Relaxed surfaces of ZnGa3ON3 (P1)

Miller indices refer to the conventional cell with roughly a = 6.4 Å, b = 6.4 Å, c = 10.4 Å, alpha = 90.0°, beta = 90.1°, gamma = 120.0°. A slab's termination, or an adsorbate's site, needn't be the most stable one. Unless it was free, the lattice is the bulk crystal's, which may come from another functional.

A (013) slab (48 Ga, 48 N, 16 O and 16 Zn atoms), relaxed in r2SCAN with the first 56 atoms held:
128
Lattice="6.3955 0 0 -3.1854 19.6095 0 0 0 24.7354" pbc="T T F"
N -0.106 0.88 10.128
N 3.192 0.877 10.135
N -1.66 10.625 10.091
N 1.547 10.66 10.131
Ga 3.16 9.527 10.193
Ga -0.077 9.563 10.232
Ga 1.558 19.341 10.198
Zn -1.643 19.402 10.188
O 1.539 6.099 10.45
N 4.742 6.187 10.393
N -0.05 15.96 10.369
N 3.143 16.002 10.39
Ga -1.664 16.348 11.393
Ga 1.557 16.393 11.419
Ga -0.107 6.606 11.453
Ga 3.192 6.611 11.452
Ga -0.031 2.047 11.643
N 1.539 3.211 11.591
Zn -1.606 11.895 11.581
N -0.01 13.045 11.601
Ga 3.111 2.041 11.661
O 4.741 3.095 11.655
Ga 1.497 11.864 11.675
O 3.087 12.989 11.685
N -0.087 8.489 11.824
N 3.171 8.49 11.825
N 1.593 18.277 11.818
O -1.702 18.221 11.894
Ga 4.736 8.881 12.848
Zn 1.546 8.963 12.841
Ga 3.102 18.739 12.901
Zn 0.003 18.782 12.86
N 1.539 15.321 13.027
Ga 1.547 4.428 13.134
Zn 4.741 4.49 13.123
N -0.005 5.574 13.071
N 3.093 5.576 13.064
Ga -0.037 14.224 13.129
N -1.65 15.357 13.066
Ga 3.122 14.259 13.168
N -0.061 1.047 13.304
N 3.131 1.09 13.326
N 1.545 10.884 13.329
O -1.658 10.796 13.385
Ga 4.72 1.436 14.328
Ga 1.546 1.48 14.354
Ga -0.005 11.308 14.387
Ga 3.092 11.303 14.388
N 4.737 7.907 14.527
Zn 1.593 16.592 14.517
N 3.189 17.741 14.537
Ga -0.086 6.738 14.597
Ga 3.167 6.744 14.579
O 1.544 7.792 14.59
Ga -1.7 16.561 14.61
O -0.11 17.686 14.62
N 1.519 5.856 7.063
Zn 1.58 15.125 7.087
Zn -1.309 19.24 7.08
Ga 1.123 19.189 7.06
N 4.737 5.924 7.21
Zn 0.187 9.475 7.231
N -0.111 15.774 7.176
N 3.265 15.792 7.178
Ga 2.85 9.536 7.251
N 1.511 1.427 7.422
Ga 3.118 5.029 7.441
N -0.034 11.296 7.397
Ga -0.059 5.009 7.463
N 3.134 11.314 7.467
Ga -1.625 14.812 7.458
O 4.72 1.373 7.601
Ga -0.019 1.841 8.427
Ga 3.051 1.894 8.446
Ga -1.619 11.661 8.388
Ga 1.513 11.739 8.398
Zn 1.591 7.137 8.517
N 3.181 8.314 8.646
Ga 4.692 7.117 8.691
O -0.109 8.241 8.726
Ga 0.011 16.925 8.66
Ga 3.132 16.951 8.67
O -1.619 17.994 8.687
N 1.574 18.119 8.656
N -0.038 3.737 8.883
N 3.096 3.766 8.881
N -1.586 13.527 8.877
O 1.499 13.521 9.005
Ga 1.526 4.151 9.894
Zn 4.732 4.233 9.89
Ga -0.066 14.039 9.935
Zn 3.184 14.093 9.85
N 1.58 3.361 14.782
N -0.049 13.208 14.816
N 3.137 13.209 14.81
O 4.688 3.308 14.86
Ga 1.543 13.508 15.82
Ga 3.08 3.826 15.903
Zn 0.013 3.867 15.879
Zn -1.651 13.69 15.857
N 4.748 0.503 15.988
N -0.111 10.271 16.01
N 3.196 10.279 16.01
N 1.542 0.299 16.084
Ga 3.091 18.957 16.101
Ga 4.735 9.112 16.165
Ga 0.019 19.001 16.17
N 3.151 5.731 16.275
N -0.084 5.776 16.325
Zn 1.544 9.19 16.262
O 1.546 15.36 16.374
N -1.655 15.677 16.441
Ga 1.536 6.444 17.045
Ga 4.728 6.5 17.132
Ga 0.012 16.275 17.064
Ga 3.079 16.28 17.092
Ga 4.695 1.943 17.279
Ga -0.035 11.62 17.294
Ga 3.123 11.619 17.302
Zn 1.615 1.815 17.368
O -0.082 2.662 17.499
N 1.544 12.573 17.521
N 3.171 2.87 17.55
O -1.654 12.465 17.592
N 0.799 17.852 17.587
N 2.297 17.862 17.609
O 1.604 8.03 17.761
N 4.71 8.177 17.792

A (014) slab (60 Ga, 60 N, 20 O and 20 Zn atoms), relaxed in r2SCAN with the first 64 atoms held:
160
Lattice="6.3955 0 0 0.0131 24.4829 0 0 0 25.3487" pbc="T T F"
Ga 4.73 7.432 10.508
Ga 1.556 7.48 10.528
Ga 1.549 19.661 10.496
Zn 4.754 19.742 10.48
N 1.592 9.398 10.698
N 4.753 21.708 10.734
O 4.692 9.352 10.781
O 1.55 21.627 10.8
N 6.384 4.177 11.11
N 3.203 16.405 11.114
N 6.301 16.407 11.107
Zn 4.788 3.034 11.229
O 3.085 4.132 11.2
Ga 1.495 3.014 11.325
Zn 1.554 15.335 11.296
Ga 4.755 15.275 11.314
Ga 3.101 9.986 11.718
Zn 6.397 10.024 11.672
Ga 3.203 22.256 11.733
Ga 6.3 22.25 11.735
N 3.147 11.939 11.889
N 6.34 11.984 11.905
N 3.183 24.165 11.879
N 6.32 24.164 11.878
N 1.537 6.609 12.253
N 4.744 6.648 12.288
N 1.55 18.896 12.28
O 4.753 18.789 12.356
Ga 6.357 5.532 12.485
Ga 3.12 5.571 12.52
Ga 3.123 17.743 12.489
Ga 6.376 17.747 12.471
Ga 4.734 0.193 12.847
Zn 1.544 0.274 12.831
Ga 1.533 12.447 12.859
Ga 4.754 12.495 12.879
N 4.79 14.413 13.049
N 1.543 2.24 13.085
O 1.495 14.366 13.132
O 4.736 2.159 13.151
N 3.187 9.192 13.462
N 3.105 21.421 13.458
N 6.402 21.42 13.465
Zn 1.591 8.049 13.58
O 6.284 9.147 13.551
Zn 4.752 20.35 13.647
Ga 4.694 8.029 13.676
Ga 1.558 20.29 13.665
Zn 3.2 15.039 14.024
Ga 3.09 2.782 14.086
Ga 6.389 2.788 14.085
Ga 6.299 15.001 14.069
N 3.11 4.696 14.229
N 6.368 4.697 14.23
N 6.346 16.954 14.24
N 3.143 16.999 14.256
N 4.736 11.624 14.604
N 1.547 11.663 14.639
N 4.749 23.911 14.631
O 1.556 23.804 14.708
Ga 3.16 10.547 14.837
Ga 3.179 22.762 14.822
Ga 6.321 22.758 14.841
Ga 6.319 10.586 14.871
N 6.357 1.987 7.07
N 3.138 2.066 7.123
Ga 2.747 12.483 7.147
Ga 0.351 12.483 7.163
N 3.22 14.232 7.152
N 6.278 14.233 7.158
Zn 6.338 0.23 7.413
Ga 3.166 0.331 7.401
Zn 1.552 15.162 7.389
N 1.54 8.887 7.542
N 1.547 20.959 7.453
O 4.75 8.727 7.642
N 4.751 21.05 7.606
Ga 1.499 2.572 8.028
Ga 4.798 2.647 7.992
Ga 3.091 8.023 8.02
Ga 6.397 7.999 8.005
Ga 3.134 20.168 7.959
Ga 6.361 20.175 7.97
Ga 4.747 14.75 8.086
N 4.816 4.455 8.326
N 1.555 16.771 8.362
O 1.493 4.355 8.511
O 4.749 16.624 8.538
N 3.097 11.415 8.741
Zn 1.61 22.42 8.7
Zn 4.749 10.443 8.838
N 6.4 11.415 8.757
O 6.309 23.518 8.843
N 3.196 23.611 8.752
Ga 1.551 10.304 8.95
Ga 4.71 22.393 8.935
Zn 3.209 5.019 9.12
Ga 6.291 4.948 9.309
Ga 3.102 17.192 9.317
Ga 6.399 17.191 9.31
N 6.341 6.926 9.558
N 3.144 6.966 9.559
N 3.125 19.136 9.563
N 6.374 19.133 9.563
N 4.74 1.593 9.85
N 1.545 1.638 9.918
N 4.746 13.901 9.936
Ga 3.176 12.798 10.121
Ga 6.32 12.798 10.145
O 1.555 13.732 10.145
Ga 3.159 0.593 10.189
Ga 6.321 0.624 10.215
Zn 4.744 5.448 15.011
Ga 4.737 17.525 15.124
Ga 1.538 5.272 15.171
Ga 1.555 17.581 15.186
N 1.593 19.463 15.445
O 1.538 7.159 15.525
N 4.744 7.315 15.467
O 4.703 19.375 15.548
N 3.197 1.965 15.807
N 6.28 1.956 15.806
N 6.385 14.189 15.805
O 3.099 14.177 15.881
Ga 4.734 0.804 16.123
Ga 1.496 12.992 16.118
Zn 4.809 12.986 16.078
Zn 1.542 0.898 16.186
Ga 3.206 7.828 16.537
Ga 6.277 7.833 16.533
Zn 0.024 20.093 16.483
Ga 3.089 20.06 16.512
N 3.132 9.719 16.645
N 6.343 9.729 16.644
N 3.167 21.977 16.639
N 6.321 22.023 16.681
Ga 6.372 15.626 16.931
Ga 3.117 15.659 16.921
Ga 3.152 3.36 17.003
Ga 6.326 3.357 16.995
N 1.54 4.358 17.097
N 1.543 16.632 17.053
N 4.746 16.614 17.056
Ga 4.727 10.493 17.321
Ga 1.546 22.791 17.315
Ga 4.746 22.875 17.411
Zn 1.548 10.613 17.474
O 4.741 4.048 17.621
O 4.733 12.18 17.806
O 1.595 24.448 17.829
N 4.714 0.126 17.852
N 1.595 12.437 17.884
Ga 1.54 6.039 18.135
Ga 4.683 18.271 18.075
N 3.119 6.86 18.15
N 6.365 6.877 18.155
Zn 1.616 18.249 18.202
O 6.294 19.019 18.201
N 3.192 19.261 18.243
Zn 4.745 6.042 18.323

A (01-4) slab (60 Ga, 60 N, 20 O and 20 Zn atoms), relaxed in r2SCAN with the first 62 atoms held:
160
Lattice="6.3955 0 0 0.0068 24.4604 0 0 0 25.4002" pbc="T T F"
N 1.554 11.108 10.563
N 4.742 11.16 10.555
N 4.753 23.34 10.573
Ga 1.504 9.157 10.737
Zn 4.797 9.219 10.814
Zn 1.559 21.359 10.817
Ga 4.76 21.384 10.759
Ga 6.297 2.168 11.147
Ga 3.107 14.426 11.141
Ga 3.2 2.166 11.152
Zn 0.008 14.437 11.199
O 1.547 3.286 11.265
N 1.599 15.586 11.341
O 4.699 15.552 11.252
N 4.75 3.285 11.37
O 3.093 8.539 11.677
N 6.393 8.579 11.769
N 3.208 20.815 11.756
N 6.307 20.82 11.762
Ga 3.129 6.604 11.94
Ga 6.365 6.656 11.932
Ga 3.128 18.902 11.906
Ga 6.381 18.914 11.921
Ga 4.761 11.929 12.327
Ga 1.54 11.975 12.304
Ga 4.751 24.222 12.302
Zn 1.561 24.184 12.374
N 3.18 0.833 12.528
N 6.317 0.835 12.528
N 3.154 13.047 12.533
N 6.346 13.006 12.557
O 4.758 18.335 12.795
N 1.545 6.146 12.908
N 4.753 6.094 12.917
N 1.556 18.326 12.926
Ga 4.702 4.143 13.091
Ga 1.563 16.37 13.113
Zn 1.6 4.205 13.167
Zn 4.757 16.345 13.17
Ga 6.306 9.412 13.494
Ga 0.01 21.612 13.506
Ga 3.107 21.615 13.5
Zn 3.207 9.423 13.553
O 1.502 10.538 13.605
O 4.753 22.732 13.619
N 4.797 10.572 13.694
N 1.56 22.732 13.723
O 6.292 3.525 14.03
N 3.196 3.565 14.122
N 0.011 15.801 14.109
N 3.11 15.806 14.115
Ga 3.168 1.642 14.285
Ga 6.327 1.59 14.293
Ga 3.184 13.9 14.275
Ga 6.326 13.888 14.259
Ga 1.564 6.916 14.681
Ga 4.738 6.961 14.657
Ga 1.554 19.209 14.655
Zn 4.76 19.17 14.728
N 6.352 8.033 14.887
N 3.127 20.281 14.881
N 6.385 20.28 14.881
N 6.341 18.716 6.943
N 3.317 6.463 6.983
N 6.183 6.464 6.976
O 3.185 18.562 6.974
Ga 3.167 4.737 7.396
Ga 6.331 4.74 7.4
Ga 6.376 17.003 7.422
Ga 3.133 16.914 7.494
O 4.749 3.68 7.579
Zn 1.559 9.886 7.74
Ga 4.74 10.017 7.782
N 3.164 10.872 7.77
N 6.333 10.857 7.787
N 3.159 23.014 7.824
N 6.337 23.071 7.791
Ga 4.763 22.092 7.869
Ga 1.536 22.17 7.876
N 1.553 3.862 8.093
N 1.529 16.121 8.122
N 4.775 16.082 8.15
Zn 4.746 2.034 8.545
Zn 1.587 14.264 8.571
Ga 6.298 19.461 8.636
Ga 1.551 2.076 8.655
Ga 3.11 7.268 8.674
Ga 6.387 7.265 8.669
Ga 4.713 14.278 8.663
Zn 3.21 19.474 8.655
O 4.746 8.322 8.917
O 1.491 20.582 8.893
N 1.552 8.318 9.004
N 4.801 20.593 8.994
N 3.12 1.371 9.349
O 6.295 13.549 9.265
N 6.375 1.377 9.351
N 3.178 13.563 9.386
Ga 6.334 11.522 9.546
Ga 3.16 11.587 9.53
Ga 3.194 23.9 9.522
Ga 6.306 23.908 9.517
Ga 1.548 4.846 9.999
Ga 1.557 16.967 10.014
Ga 4.749 17.044 10.012
N 3.118 5.865 10.128
N 6.381 5.864 10.117
Zn 4.754 4.856 10.21
N 3.145 18.031 10.164
N 6.359 18.062 10.164
O 1.55 23.382 10.389
N 3.149 7.988 14.874
O 1.562 13.267 15.014
N 1.56 1.051 15.225
N 4.74 1.095 15.229
N 4.752 13.349 15.294
Ga 4.755 11.385 15.449
Ga 1.527 23.604 15.445
Zn 1.565 11.348 15.49
Zn 4.789 23.653 15.557
Ga 3.122 4.345 15.922
Ga 3.177 16.444 15.918
Ga 6.34 16.436 15.916
Zn 0.013 4.378 15.983
N 1.621 5.537 16.03
O 4.689 5.524 15.951
N 4.761 17.627 16.031
O 1.558 17.658 15.965
N 3.215 10.766 16.443
O 3.084 22.929 16.41
N 6.299 10.804 16.457
N 0.023 22.957 16.469
Ga 3.111 8.822 16.656
Ga 6.377 8.903 16.694
Ga 3.107 21.047 16.714
Ga 6.399 21.076 16.722
Ga 1.578 2.017 17.062
N 6.333 2.863 17.096
Ga 4.753 14.311 17.146
Ga 4.715 1.955 17.165
N 3.155 2.992 17.208
N 6.335 15.29 17.345
O 4.738 8.264 17.444
N 3.18 15.304 17.352
Ga 4.742 18.769 17.436
Ga 1.153 6.486 17.639
N 1.557 8.301 17.595
Zn 1.573 18.708 17.551
N 4.748 20.541 17.631
Zn 5.169 6.393 17.743
N 1.561 20.519 17.708
Zn 1.563 14.43 17.829
Ga 3.073 11.873 17.946
Ga 0.044 11.905 17.963
Ga 6.287 24.101 17.975
Zn 3.198 24.126 18.149
O 1.501 0.435 18.207
O 4.751 12.688 18.254
N 4.788 0.496 18.468
N 1.569 12.627 18.648

A (001) slab (12 Ga, 12 N, 4 O and 4 Zn atoms), relaxed in r2SCAN with the first 16 atoms held:
32
Lattice="6.3955 0 0 -3.197 5.5388 0 0 0 22.4179" pbc="T T F"
N 4.736 2.734 9.571
N -0.106 5.521 9.565
N 3.192 5.522 9.573
O 1.543 2.67 9.685
Ga -0.088 1.779 10.25
Ga 3.166 1.775 10.231
Ga -1.652 4.584 10.233
Zn 1.542 4.631 10.192
N 3.136 1.807 12.17
N -0.067 1.855 12.165
N -1.617 4.541 12.17
O 1.484 4.533 12.265
Ga 1.522 2.68 12.832
Ga 4.743 2.731 12.831
Ga -0.108 5.506 12.844
Zn 3.189 5.521 12.787
Zn 1.541 2.741 6.806
N -0.086 1.795 7.033
N 3.169 1.794 7.03
N 1.543 4.618 7.059
O -1.656 4.575 7.184
Ga 4.739 2.707 7.566
Ga -0.041 5.52 7.593
Ga 3.126 5.522 7.6
N 0.003 5.475 14.842
N 1.519 2.724 14.854
N 4.697 2.674 14.901
O 3.075 5.518 14.959
Ga -0.077 1.797 15.113
Ga 3.095 1.751 15.147
Zn -1.646 4.574 15.197
Ga 1.442 4.568 16.017
